Relaxed crystal structures

HfTi4Se10 (P-3m1), relaxed in r2SCAN+rVV10:
{"group": "P-3m1", "cell": {"a": 3.592, "c": 30.473}, "sites": [["Hf", "1a", 0, 0, 0], ["Ti", "2c", 0, 0, 0.203], ["Ti", "2c", 0, 0, 0.401], ["Se", "2d", "1/3", "2/3", 0.0534], ["Se", "2d", "1/3", "2/3", 0.2522], ["Se", "2d", "1/3", "2/3", 0.4503], ["Se", "2d", "1/3", "2/3", 0.6483], ["Se", "2d", "1/3", "2/3", 0.8464]]}

HfTe2Se3 (Cmcm), relaxed in r2SCAN+rVV10:
{"group": "Cmcm", "cell": {"a": 3.783, "b": 13.617, "c": 13.658}, "sites": [["Hf", "4c", 0, 0.3099, 0.25], ["Se", "4c", 0, 0.6654, 0.25], ["Se", "8f", 0, 0.9257, 0.1631], ["Te", "8f", 0, 0.2021, 0.4378]]}

HfSe (P63/mmc), relaxed in r2SCAN+rVV10:
{"group": "P6_3/mmc", "cell": {"a": 3.462, "c": 7.508}, "sites": [["Hf", "2c", "1/3", "2/3", 0.25], ["Se", "2a", 0, 0, 0]]}

HfSe (Pnma), relaxed in r2SCAN+rVV10:
{"group": "Pnma", "cell": {"a": 7.143, "b": 3.445, "c": 6.362}, "sites": [["Hf", "4c", 0.0077, 0.25, 0.1985], ["Se", "4c", 0.2145, 0.25, 0.5735]]}

Hf3Se4 (Pnnm), relaxed in r2SCAN+rVV10:
{"group": "Pnnm", "cell": {"a": 13.493, "b": 6.29, "c": 3.573}, "sites": [["Hf", "2a", 0, 0, 0], ["Hf", "4g", 0.2493, -0.0181, 0], ["Se", "4g", 0.1239, 0.3202, 0], ["Se", "4g", 0.3804, 0.3093, 0]]}

HfZr2Se4 (Pnnm), relaxed in r2SCAN+rVV10:
{"group": "Pnnm", "cell": {"a": 13.422, "b": 6.362, "c": 3.629}, "sites": [["Hf", "2a", 0, 0, 0], ["Zr", "4g", 0.2497, -0.0166, 0], ["Se", "4g", 0.1221, 0.3211, 0], ["Se", "4g", 0.3821, 0.312, 0]]}

HfZrSe2 (Pmma), relaxed in r2SCAN+rVV10:
{"group": "Pmma", "cell": {"a": 7.439, "b": 3.508, "c": 6.075}, "sites": [["Hf", "2e", 0.25, 0, 0.3325], ["Zr", "2f", 0.25, 0.5, 0.8341], ["Se", "2a", 0, 0, 0], ["Se", "2d", 0, 0.5, 0.5]]}

HfZrSe2 (Pmmn), relaxed in r2SCAN+rVV10:
{"group": "Pmmn", "origin": 2, "cell": {"a": 3.508, "b": 7.431, "c": 6.083}, "sites": [["Hf", "2a", 0.25, 0.25, 0.919], ["Zr", "2b", 0.25, 0.75, 0.585], ["Se", "4e", 0.25, -0.0024, 0.246]]}

HfTi2Se4 (Pnnm), relaxed in r2SCAN+rVV10:
{"group": "Pnnm", "cell": {"a": 13.132, "b": 6.159, "c": 3.517}, "sites": [["Hf", "2a", 0, 0, 0], ["Ti", "4g", 0.2478, -0.0206, 0], ["Se", "4g", 0.1304, 0.3205, 0], ["Se", "4g", 0.377, 0.3046, 0]]}

HfTa2Se4 (Pnnm), relaxed in r2SCAN+rVV10:
{"group": "Pnnm", "cell": {"a": 13.866, "b": 6.007, "c": 3.374}, "sites": [["Hf", "2a", 0, 0, 0], ["Ta", "4g", 0.2492, -0.0171, 0], ["Se", "4g", 0.1288, 0.322, 0], ["Se", "4g", 0.3754, 0.3047, 0]]}

Ta3Se4 (Pnnm), relaxed in r2SCAN+rVV10:
{"group": "Pnnm", "cell": {"a": 13.419, "b": 6.035, "c": 3.357}, "sites": [["Ta", "2a", 0, 0, 0], ["Ta", "4g", 0.2494, -0.0113, 0], ["Se", "4g", 0.1248, 0.3269, 0], ["Se", "4g", 0.379, 0.3078, 0]]}
